Relaxed surfaces of Zr7N8 (P-1)

Miller indices refer to the conventional cell with roughly a = 5.5 Å, b = 5.6 Å, c = 6.4 Å, alpha = 90.0°, beta = 106.9°, gamma = 99.8°. A slab's termination, or an adsorbate's site, needn't be the most stable one. Unless it was free, the lattice is the bulk crystal's, which may come from another functional.

A (-212) slab (40 N and 35 Zr atoms), relaxed in PBEsol:
75
Lattice="7.1505 0 0 -1.392 11.4563 0 0 0 24.2653" pbc="T T F"
N 3.63 10.712 7.402
N 2.127 0.735 7.612
N 6.418 2.146 7.601
Zr 5.615 4.358 7.595
N 0.552 4.95 7.623
N -0.652 9.31 7.583
Zr 1.443 2.932 7.69
N 3.605 3.398 7.664
N 5.199 6.5 7.675
Zr 0.127 7.13 7.702
N 2.168 8.038 7.707
Zr 4.281 8.568 7.714
Zr 5.718 11.422 7.729
Zr 4.324 1.365 7.77
Zr 1.494 10.073 7.751
N 5.703 4.289 9.664
N 0.053 0.032 9.818
N 1.422 2.876 9.791
N 0.024 7.18 9.834
N 4.334 8.519 9.816
N 1.379 10.013 9.843
Zr 2.194 0.727 9.917
N 4.273 1.506 9.869
Zr 6.394 2.157 9.903
Zr 3.554 3.675 9.898
Zr 0.747 5.035 9.883
Zr 5.005 6.375 9.926
Zr 2.226 7.861 9.893
Zr -0.767 9.306 9.852
N 2.879 5.762 9.985
Zr 1.333 2.897 12.039
N 2.132 0.729 12.131
Zr 4.319 1.443 12.116
N 6.427 2.084 12.144
N 3.493 3.559 12.12
N 0.798 5.054 12.145
N 5.015 6.529 12.121
Zr -0.027 7.169 12.15
N 2.159 7.884 12.135
Zr 4.31 8.69 12.133
N -0.687 9.297 12.081
Zr 1.45 10.034 12.133
Zr 5.74 11.379 12.132
Zr 2.959 5.715 12.227
N 3.586 10.772 12.184
Zr 6.437 2.238 14.339
N 1.412 2.851 14.28
Zr 2.098 7.886 14.348
N 7.108 0.093 14.45
Zr 2.065 0.752 14.372
N 4.268 1.433 14.431
Zr 3.544 3.577 14.382
Zr 0.738 4.937 14.367
Zr 5.048 6.455 14.362
N 0.019 7.106 14.396
N 4.238 8.58 14.447
N 1.521 10.056 14.422
Zr 3.667 10.763 14.413
N 2.869 5.736 14.474
N 5.739 4.324 14.601
Zr -0.033 7.247 16.495
Zr 4.332 8.647 16.537
Zr 1.406 9.996 16.514
Zr 0.01 0.045 16.551
N 2.124 0.574 16.558
Zr 4.164 1.483 16.563
N 6.244 2.112 16.591
N 3.74 3.662 16.642
N 0.687 5.215 16.601
Zr 2.849 5.681 16.576
Zr 5.828 4.254 16.671
N 5.025 6.466 16.665
N 2.164 7.878 16.653
N 3.551 10.759 16.682
N -0.731 9.357 16.864

A (-212) slab with N8Zr5 beyond the crystal's formula (40 N and 33 Zr atoms), relaxed in PBEsol:
73
Lattice="7.1505 0 0 -1.392 11.4563 0 0 0 24.2653" pbc="T T F"
N 3.625 10.699 7.386
Zr 5.741 4.283 7.551
N -0.683 9.339 7.63
Zr 7.091 0.048 7.723
N 2.156 0.562 7.71
Zr 4.209 1.429 7.7
N 6.289 2.035 7.693
N 3.819 3.44 7.67
N 0.513 5.146 7.712
N 5.186 6.546 7.665
Zr 0.127 7.142 7.68
N 2.18 8.037 7.703
Zr 4.29 8.53 7.698
Zr 1.524 10.059 7.76
N 5.727 4.278 9.646
Zr 3.518 3.661 9.691
N 0.031 0.036 9.812
N 4.243 1.535 9.83
Zr 0.752 4.972 9.752
N 0.036 7.17 9.828
N 4.345 8.505 9.795
Zr 2.157 0.779 9.896
Zr 6.403 2.173 9.868
N 1.407 2.872 9.944
Zr 5.038 6.363 9.871
Zr 2.211 7.857 9.902
Zr -0.773 9.335 9.875
N 1.363 10.001 9.854
N 2.892 5.749 9.952
N 2.116 0.746 12.122
Zr 4.281 1.469 12.111
N 6.419 2.099 12.135
Zr 1.335 2.935 12.126
N 3.457 3.558 12.133
N 0.834 5.055 12.132
Zr 2.956 5.677 12.14
N 5.023 6.514 12.13
N 2.176 7.867 12.144
Zr 4.306 8.661 12.148
N -0.683 9.284 12.068
Zr 1.45 10.034 12.133
Zr 5.744 11.408 12.117
Zr 0.01 7.143 12.155
N 3.583 10.785 12.197
N 1.399 2.864 14.314
N 2.885 5.74 14.321
Zr 2.08 0.756 14.363
N 4.255 1.443 14.437
Zr 6.404 2.25 14.394
Zr 5.039 6.44 14.397
N 0.049 7.077 14.435
Zr 2.134 7.834 14.369
N 1.537 10.068 14.411
Zr 3.672 10.733 14.391
N 7.098 0.108 14.47
Zr 3.54 3.641 14.513
N 4.261 8.576 14.453
N 5.715 4.334 14.619
Zr 0.773 4.952 14.574
Zr 4.352 8.565 16.542
Zr 1.376 10.01 16.505
Zr 0.001 0.083 16.567
N 2.111 0.576 16.562
Zr 4.164 1.47 16.586
N 6.256 2.066 16.6
N 3.778 3.467 16.553
N 0.473 5.173 16.595
N 5.153 6.578 16.572
Zr 0.083 7.184 16.566
N 2.135 8.05 16.556
N 3.583 10.73 16.635
Zr 5.701 4.33 16.714
N -0.726 9.37 16.879
